Relaxed structures: F-43m GaAs(100) on I4/mcm RbN3(112)

6 cells of GaAs(100) on 2 of RbN3(112), with [010] along [11-1]; the film is strained by +4.4% and +1.8% in the plane and −2.8% along its normal. The learned potential PET-MAD placed the film on the substrate, for up to three pairs of terminations. DFT then relaxed up to 6 Å on each side of the interface, with the rest of the substrate held and the rest of the film rigid, and the same atoms of each slab alone.

The interface (48 As, 48 Ga, 84 N and 28 Rb atoms), relaxed in r2SCAN+rVV10:
208
Lattice="5.7528 0 0 0 17.6918 0 0 0 53.76" pbc="T T F"
N 0.121 6.641 6.766
N 0.121 15.487 6.766
Rb 1.945 4.462 7.194
Rb 1.946 8.815 7.197
Rb 1.945 13.308 7.194
Rb 1.946 17.661 7.197
N 4.842 1.039 7.294
N 4.845 2.215 7.285
N 4.847 3.392 7.272
N 4.859 6.641 7.343
N 4.842 9.885 7.294
N 4.845 11.061 7.285
N 4.847 12.238 7.272
N 4.859 15.487 7.343
N 3.833 6.64 7.929
N 3.833 15.486 7.929
N 2.268 2.215 9.204
N 2.268 11.061 9.204
N 1.407 2.217 10.006
N 1.424 5.455 10.049
N 1.422 6.631 10.04
N 1.418 7.806 10.039
N 1.407 11.063 10.006
N 1.424 14.301 10.049
N 1.422 15.477 10.04
N 1.418 16.652 10.039
Rb 4.298 4.433 10.069
Rb 4.293 8.84 10.074
Rb 4.298 13.279 10.069
Rb 4.293 17.686 10.074
N 0.549 2.216 10.808
N 0.549 11.062 10.808
N 4.706 6.634 12.165
N 4.706 15.48 12.165
Rb 0.92 0 12.922
N 3.797 1.029 12.922
N 3.797 2.212 12.922
N 3.797 3.394 12.922
Rb 0.92 4.423 12.922
N 3.797 6.634 12.922
Rb 0.92 8.846 12.922
N 3.797 9.874 12.922
N 3.797 11.057 12.922
N 3.797 12.24 12.922
Rb 0.92 13.269 12.922
N 3.797 15.48 12.922
N 2.887 6.634 13.678
N 2.887 15.48 13.678
N 1.306 2.212 14.994
N 1.306 11.057 14.994
Rb 3.273 0 15.75
N 0.396 2.212 15.75
Rb 3.273 4.423 15.75
N 0.396 5.452 15.75
N 0.396 6.634 15.75
N 0.396 7.817 15.75
Rb 3.273 8.846 15.75
N 0.396 11.057 15.75
Rb 3.273 13.269 15.75
N 0.396 14.297 15.75
N 0.396 15.48 15.75
N 0.396 16.663 15.75
N 5.239 2.212 16.507
N 5.239 11.057 16.507
N 3.658 6.634 17.822
N 3.658 15.48 17.822
Rb 5.625 0 18.578
N 2.748 1.029 18.578
N 2.748 2.212 18.578
N 2.748 3.394 18.578
Rb 5.625 4.423 18.578
N 2.748 6.634 18.578
Rb 5.625 8.846 18.578
N 2.748 9.874 18.578
N 2.748 11.057 18.578
N 2.748 12.24 18.578
Rb 5.625 13.269 18.578
N 2.748 15.48 18.578
N 1.839 6.634 19.335
N 1.839 15.48 19.335
N 0.211 2.218 20.718
N 0.236 11.055 20.676
Rb 2.307 8.881 21.341
Rb 2.289 4.416 21.362
Rb 2.255 13.252 21.429
N 5.136 14.293 21.399
N 5.11 15.47 21.391
N 5.084 16.647 21.384
Rb 2.201 17.689 21.448
N 5.096 2.196 21.514
N 5.158 5.476 21.495
N 5.17 6.654 21.492
N 5.182 7.832 21.491
N 5.122 11.079 21.471
N 4.227 2.176 22.309
N 4.253 11.103 22.266
N 2.736 15.43 23.335
N 2.676 6.707 23.399
N 1.68 15.452 23.876
N 1.601 3.367 24.021
N 1.611 10.013 23.979
N 1.758 6.78 24.112
N 1.47 2.267 24.363
Rb 4.514 4.422 24.41
Rb 4.591 9.001 24.419
N 1.749 11.095 24.368
Rb 4.607 13.335 24.386
N 0.64 15.478 24.402
Rb 4.39 17.563 24.403
N 1.329 1.14 24.733
N 1.897 12.211 24.764
N 0.832 6.838 24.851
Ga 1.545 12.604 26.849
Ga 1.44 0.888 26.91
Ga 1.317 6.718 26.952
As 3.084 2.477 27.44
As 2.993 8.294 27.413
As 5.595 11.061 27.374
As 3.045 14.312 27.409
As 5.624 16.938 27.486
As 5.569 5.058 27.572
Ga 1.425 9.703 28.846
Ga 4.349 0.861 28.921
Ga 1.477 3.776 28.934
Ga 4.287 6.747 28.936
Ga 4.323 12.67 28.858
Ga 1.464 15.599 28.893
As 2.88 11.175 30.239
As 0.028 2.319 30.312
As 2.878 5.27 30.317
As 5.752 8.242 30.269
As 0.015 14.12 30.266
As 2.896 17.071 30.284
Ga 4.313 9.713 31.64
Ga 1.448 12.644 31.638
Ga 4.33 15.593 31.645
Ga 1.458 0.839 31.661
Ga 4.336 3.798 31.662
Ga 1.434 6.762 31.654
As 2.887 2.328 33.023
As 0.01 5.276 33.023
As 2.887 8.225 33.023
As 0.01 11.173 33.023
As 2.887 14.122 33.023
As 0.01 17.071 33.023
Ga 4.325 0.853 34.396
Ga 1.448 3.802 34.396
Ga 4.325 6.75 34.396
Ga 1.448 9.699 34.396
Ga 4.325 12.648 34.396
Ga 1.448 15.596 34.396
As 0.01 2.328 35.769
As 2.887 5.276 35.769
As 0.01 8.225 35.769
As 2.887 11.173 35.769
As 0.01 14.122 35.769
As 2.887 17.071 35.769
Ga 1.448 0.853 37.141
Ga 4.325 3.802 37.141
Ga 1.448 6.75 37.141
Ga 4.325 9.699 37.141
Ga 1.448 12.648 37.141
Ga 4.325 15.596 37.141
As 2.887 2.328 38.514
As 0.01 5.276 38.514
As 2.887 8.225 38.514
As 0.01 11.173 38.514
As 2.887 14.122 38.514
As 0.01 17.071 38.514
Ga 4.325 0.853 39.886
Ga 1.448 3.802 39.886
Ga 4.325 6.75 39.886
Ga 1.448 9.699 39.886
Ga 4.325 12.648 39.886
Ga 1.448 15.596 39.886
As 0.01 2.328 41.259
As 2.887 5.276 41.259
As 0.01 8.225 41.259
As 2.887 11.173 41.259
As 0.01 14.122 41.259
As 2.887 17.071 41.259
Ga 1.448 0.853 42.631
Ga 4.325 3.802 42.631
Ga 1.448 6.75 42.631
Ga 4.325 9.699 42.631
Ga 1.448 12.648 42.631
Ga 4.325 15.596 42.631
As 2.885 2.325 43.996
As 0.012 5.281 43.994
As 2.885 8.222 43.996
As 0.012 11.178 43.994
As 2.885 14.12 43.996
As 0.012 17.075 43.994
Ga 4.324 0.852 45.406
Ga 1.449 3.804 45.4
Ga 4.324 6.749 45.406
Ga 1.449 9.701 45.4
Ga 4.324 12.647 45.406
Ga 1.449 15.599 45.4
As 0.18 2.166 46.87
Ga 4.319 3.803 46.946
As 2.712 5.445 46.872
As 0.18 8.063 46.87
Ga 4.319 9.7 46.946
As 2.712 11.342 46.872
As 0.18 13.96 46.87
Ga 4.319 15.598 46.946
As 2.712 17.239 46.872

The strained slab of F-43m GaAs(100) alone (48 As and 48 Ga atoms), relaxed in r2SCAN+rVV10:
96
Lattice="5.7528 0 0 0 17.6918 0 0 0 33.6" pbc="T T F"
Ga 1.447 0.88 6.946
Ga 1.446 6.778 6.947
Ga 1.446 12.675 6.946
As 3.055 2.517 7.061
As 5.591 5.141 7.062
As 3.054 8.415 7.062
As 5.59 11.038 7.062
As 3.054 14.312 7.061
As 5.592 16.935 7.062
Ga 4.323 0.88 8.55
Ga 1.446 3.828 8.54
Ga 1.445 9.726 8.54
Ga 4.321 12.674 8.55
Ga 1.446 15.623 8.54
Ga 4.321 6.777 8.55
As 0.006 2.359 9.945
As 2.887 5.296 9.945
As 0.005 8.256 9.945
As 2.886 11.194 9.945
As 0.005 14.153 9.945
As 2.887 17.091 9.945
Ga 1.446 0.878 11.311
Ga 4.322 3.827 11.318
Ga 1.446 6.776 11.311
Ga 4.322 9.725 11.318
Ga 1.445 12.673 11.311
Ga 4.322 15.622 11.318
As 2.884 2.352 12.687
As 0.008 5.301 12.687
As 2.884 8.249 12.687
As 0.008 11.198 12.687
As 2.884 14.146 12.687
As 0.008 17.095 12.687
Ga 4.323 0.878 14.059
Ga 1.446 3.826 14.059
Ga 4.323 6.775 14.059
Ga 1.446 9.723 14.059
Ga 4.323 12.672 14.059
Ga 1.446 15.621 14.059
As 0.008 2.352 15.432
As 2.884 5.301 15.432
As 0.008 8.249 15.432
As 2.884 11.198 15.432
As 0.008 14.146 15.432
As 2.884 17.095 15.432
Ga 1.446 0.878 16.804
Ga 4.323 3.826 16.804
Ga 1.446 6.775 16.804
Ga 4.323 9.723 16.804
Ga 1.446 12.672 16.804
Ga 4.323 15.621 16.804
As 2.884 2.352 18.177
As 0.008 5.301 18.177
As 2.884 8.249 18.177
As 0.008 11.198 18.177
As 2.884 14.146 18.177
As 0.008 17.095 18.177
Ga 4.323 0.878 19.549
Ga 1.446 3.826 19.549
Ga 4.323 6.775 19.549
Ga 1.446 9.723 19.549
Ga 4.323 12.672 19.549
Ga 1.446 15.621 19.549
As 0.008 2.352 20.922
As 2.884 5.301 20.922
As 0.008 8.249 20.922
As 2.884 11.198 20.922
As 0.008 14.146 20.922
As 2.884 17.095 20.922
Ga 1.446 0.878 22.294
Ga 4.323 3.826 22.294
Ga 1.446 6.775 22.294
Ga 4.323 9.723 22.294
Ga 1.446 12.672 22.294
Ga 4.323 15.621 22.294
As 2.883 2.349 23.659
As 0.009 5.305 23.657
As 2.883 8.247 23.659
As 0.009 11.203 23.657
As 2.883 14.144 23.659
As 0.009 17.1 23.657
Ga 4.321 0.876 25.069
Ga 1.446 3.829 25.063
Ga 4.321 6.774 25.069
Ga 1.446 9.726 25.063
Ga 4.321 12.671 25.069
Ga 1.446 15.623 25.063
As 0.178 2.19 26.533
As 2.71 5.469 26.535
As 0.178 8.088 26.533
As 2.71 11.367 26.535
As 0.178 13.985 26.533
As 2.71 17.264 26.535
Ga 4.317 3.828 26.609
Ga 4.317 9.725 26.609
Ga 4.317 15.622 26.609

The interface (48 As, 48 Ga, 84 N and 28 Rb atoms), relaxed in r2SCAN+rVV10:
208
Lattice="5.7528 0 0 0 17.6918 0 0 0 57.6" pbc="T T F"
N 0.121 6.641 7.269
N 0.121 15.487 7.269
Rb 1.945 4.462 7.697
Rb 1.946 8.815 7.7
Rb 1.945 13.308 7.697
Rb 1.946 17.661 7.7
N 4.842 1.039 7.797
N 4.845 2.215 7.789
N 4.847 3.392 7.775
N 4.859 6.641 7.846
N 4.842 9.885 7.797
N 4.845 11.061 7.789
N 4.847 12.238 7.775
N 4.859 15.487 7.846
N 3.833 6.64 8.432
N 3.833 15.486 8.432
N 2.268 2.215 9.707
N 2.268 11.061 9.707
N 1.407 2.217 10.509
N 1.422 6.631 10.543
N 1.418 7.806 10.542
N 1.407 11.063 10.509
N 1.422 15.477 10.543
N 1.418 16.652 10.542
Rb 4.298 4.433 10.572
N 1.424 5.455 10.553
Rb 4.293 8.84 10.577
Rb 4.298 13.279 10.572
N 1.424 14.301 10.553
Rb 4.293 17.686 10.577
N 0.549 2.216 11.311
N 0.549 11.062 11.311
N 4.706 6.634 12.669
N 4.706 15.48 12.669
Rb 0.92 0 13.425
N 3.797 1.029 13.425
N 3.797 2.212 13.425
N 3.797 3.394 13.425
Rb 0.92 4.423 13.425
N 3.797 6.634 13.425
Rb 0.92 8.846 13.425
N 3.797 9.874 13.425
N 3.797 11.057 13.425
N 3.797 12.24 13.425
Rb 0.92 13.269 13.425
N 3.797 15.48 13.425
N 2.887 6.634 14.182
N 2.887 15.48 14.182
N 1.306 2.212 15.497
N 1.306 11.057 15.497
Rb 3.273 0 16.253
N 0.396 2.212 16.253
Rb 3.273 4.423 16.253
N 0.396 5.452 16.253
N 0.396 6.634 16.253
N 0.396 7.817 16.253
Rb 3.273 8.846 16.253
N 0.396 11.057 16.253
Rb 3.273 13.269 16.253
N 0.396 14.297 16.253
N 0.396 15.48 16.253
N 0.396 16.663 16.253
N 5.239 2.212 17.01
N 5.239 11.057 17.01
N 3.658 6.634 18.325
N 3.658 15.48 18.325
Rb 5.625 0 19.082
N 2.748 1.029 19.082
N 2.748 2.212 19.082
N 2.748 3.394 19.082
Rb 5.625 4.423 19.082
N 2.748 6.634 19.082
Rb 5.625 8.846 19.082
N 2.748 9.874 19.082
N 2.748 11.057 19.082
N 2.748 12.24 19.082
Rb 5.625 13.269 19.082
N 2.748 15.48 19.082
N 1.839 6.634 19.838
N 1.839 15.48 19.838
N 0.246 2.212 21.184
N 0.263 11.053 21.187
Rb 2.263 13.274 21.927
N 5.131 14.301 21.917
N 5.127 15.478 21.918
N 5.123 16.655 21.919
Rb 2.257 17.683 21.912
N 5.133 2.217 21.98
Rb 2.228 4.425 21.97
N 5.099 5.449 21.963
N 5.104 6.626 21.961
N 5.11 7.804 21.959
Rb 2.238 8.826 21.962
N 5.143 11.049 21.976
N 4.264 2.22 22.776
N 4.268 11.047 22.765
N 2.663 6.62 24.093
N 2.646 15.473 24.093
N 1.691 1.034 24.614
N 1.655 2.209 24.695
N 1.62 6.616 24.651
N 1.711 11.069 24.747
N 1.741 12.247 24.702
Rb 4.679 13.332 24.74
Rb 4.637 17.631 24.744
N 1.624 3.383 24.789
Rb 4.576 8.821 24.837
N 1.683 9.893 24.799
N 1.694 15.481 24.794
Rb 4.535 4.399 24.897
N 0.594 6.613 25.213
N 0.748 15.488 25.486
As 3.304 1.568 27.628
As 2.872 6.993 27.728
As 2.754 12.805 27.765
Ga 2.205 14.436 29.337
Ga 4.354 0.45 29.375
Ga 2.233 2.63 29.394
Ga 4.398 6.361 29.368
Ga 2.245 8.52 29.371
Ga 4.338 12.245 29.386
As 3.32 4.472 30.628
As 3.33 10.334 30.645
As 3.309 16.247 30.626
As 0.424 1.505 30.67
As 0.397 7.474 30.68
As 0.369 13.371 30.656
Ga 1.826 5.912 32.015
Ga 1.802 11.803 31.994
Ga 1.827 17.689 32.044
Ga 4.722 2.992 32.05
Ga 4.714 8.89 32.099
Ga 4.711 14.797 32.082
As 3.276 1.496 33.415
As 0.402 4.459 33.424
As 3.257 7.392 33.427
As 0.404 10.365 33.439
As 3.25 13.288 33.404
As 0.399 16.253 33.448
Ga 4.712 0.034 34.797
Ga 1.836 2.983 34.797
Ga 4.712 5.931 34.797
Ga 1.836 8.88 34.797
Ga 4.712 11.829 34.797
Ga 1.836 14.777 34.797
As 0.398 1.509 36.169
As 3.274 4.457 36.169
As 0.398 7.406 36.169
As 3.274 10.354 36.169
As 0.398 13.303 36.169
As 3.274 16.252 36.169
Ga 1.836 0.034 37.542
Ga 4.712 2.983 37.542
Ga 1.836 5.931 37.542
Ga 4.712 8.88 37.542
Ga 1.836 11.829 37.542
Ga 4.712 14.777 37.542
As 3.274 1.509 38.914
As 0.398 4.457 38.914
As 3.274 7.406 38.914
As 0.398 10.354 38.914
As 3.274 13.303 38.914
As 0.398 16.252 38.914
Ga 4.712 0.034 40.287
Ga 1.836 2.983 40.287
Ga 4.712 5.931 40.287
Ga 1.836 8.88 40.287
Ga 4.712 11.829 40.287
Ga 1.836 14.777 40.287
As 0.398 1.509 41.659
As 3.274 4.457 41.659
As 0.398 7.406 41.659
As 3.274 10.354 41.659
As 0.398 13.303 41.659
As 3.274 16.252 41.659
Ga 1.836 0.034 43.032
Ga 4.712 2.983 43.032
Ga 1.836 5.931 43.032
Ga 4.712 8.88 43.032
Ga 1.836 11.829 43.032
Ga 4.712 14.777 43.032
As 3.274 1.509 44.404
As 0.398 4.457 44.404
As 3.274 7.406 44.404
As 0.398 10.354 44.404
As 3.274 13.303 44.404
As 0.398 16.252 44.404
Ga 4.698 0.054 45.783
Ga 1.847 2.962 45.776
Ga 4.698 5.951 45.783
Ga 1.847 8.859 45.776
Ga 4.698 11.848 45.783
Ga 1.847 14.756 45.776
As 0.401 1.508 47.191
As 3.272 4.452 47.162
As 0.401 7.405 47.191
As 3.272 10.349 47.162
As 0.401 13.303 47.191
As 3.272 16.247 47.162
Ga 5.087 3.361 48.444
Ga 1.464 5.544 48.441
Ga 5.087 9.258 48.444
Ga 1.464 11.441 48.441
Ga 5.087 15.156 48.444
Ga 1.464 17.338 48.441
As 0.356 4.499 50.21
As 0.356 10.396 50.21
As 0.356 16.294 50.21

The strained slab of F-43m GaAs(100) alone (48 As and 48 Ga atoms), relaxed in r2SCAN+rVV10:
96
Lattice="5.7528 0 0 0 17.6918 0 0 0 35.84" pbc="T T F"
As 3.286 1.512 6.623
As 3.286 7.409 6.622
As 3.286 13.306 6.623
Ga 4.315 0.41 8.385
Ga 2.209 2.565 8.386
Ga 4.315 6.307 8.385
Ga 2.209 8.463 8.385
Ga 4.314 12.204 8.385
Ga 2.209 14.36 8.386
As 3.261 4.439 9.643
As 3.26 10.336 9.643
As 3.261 16.234 9.643
As 0.388 1.487 9.675
As 0.388 7.384 9.675
As 0.388 13.281 9.675
Ga 1.817 -0.001 11.057
Ga 4.715 2.986 11.052
Ga 1.817 5.897 11.057
Ga 4.715 8.883 11.053
Ga 1.817 11.794 11.057
Ga 4.715 14.78 11.053
As 3.268 1.493 12.424
As 0.39 4.439 12.442
As 3.268 7.39 12.424
As 0.39 10.337 12.442
As 3.268 13.287 12.424
As 0.39 16.234 12.442
Ga 4.705 0.017 13.803
Ga 1.829 2.966 13.803
Ga 4.705 5.914 13.803
Ga 1.829 8.863 13.803
Ga 4.705 11.812 13.803
Ga 1.829 14.76 13.803
As 0.391 1.492 15.175
As 3.267 4.44 15.175
As 0.391 7.389 15.175
As 3.267 10.337 15.175
As 0.391 13.286 15.175
As 3.267 16.235 15.175
Ga 1.829 0.017 16.548
Ga 4.705 2.966 16.548
Ga 1.829 5.914 16.548
Ga 4.705 8.863 16.548
Ga 1.829 11.812 16.548
Ga 4.705 14.76 16.548
As 3.267 1.492 17.92
As 0.391 4.44 17.92
As 3.267 7.389 17.92
As 0.391 10.337 17.92
As 3.267 13.286 17.92
As 0.391 16.235 17.92
Ga 4.705 0.017 19.293
Ga 1.829 2.966 19.293
Ga 4.705 5.914 19.293
Ga 1.829 8.863 19.293
Ga 4.705 11.812 19.293
Ga 1.829 14.76 19.293
As 0.391 1.492 20.666
As 3.267 4.44 20.666
As 0.391 7.389 20.666
As 3.267 10.337 20.666
As 0.391 13.286 20.666
As 3.267 16.235 20.666
Ga 1.829 0.017 22.038
Ga 4.705 2.966 22.038
Ga 1.829 5.914 22.038
Ga 4.705 8.863 22.038
Ga 1.829 11.812 22.038
Ga 4.705 14.76 22.038
As 3.267 1.492 23.411
As 0.391 4.44 23.411
As 3.267 7.389 23.411
As 0.391 10.337 23.411
As 3.267 13.286 23.411
As 0.391 16.235 23.411
Ga 4.691 0.037 24.79
Ga 1.84 2.945 24.783
Ga 4.691 5.934 24.79
Ga 1.84 8.842 24.783
Ga 4.691 11.831 24.79
Ga 1.84 14.739 24.783
As 0.393 1.491 26.197
As 3.265 4.435 26.168
As 0.393 7.388 26.197
As 3.265 10.332 26.168
As 0.393 13.286 26.197
As 3.265 16.23 26.168
Ga 1.457 5.527 27.448
Ga 1.457 11.424 27.448
Ga 1.457 17.321 27.448
Ga 5.08 3.344 27.45
Ga 5.08 9.241 27.45
Ga 5.08 15.139 27.45
As 0.349 4.482 29.216
As 0.349 10.379 29.216
As 0.349 16.276 29.216
